Relaxed crystal structures

Zr2FeCo3 (R-3m), relaxed in revTPSS:
{"group": "R-3m", "cell": {"a": 4.918, "c": 11.582}, "sites": [["Zr", "6c", 0, 0, 0.3736], ["Fe", "3a", 0, 0, 0], ["Co", "9d", 0.5, 0, 0.5]]}
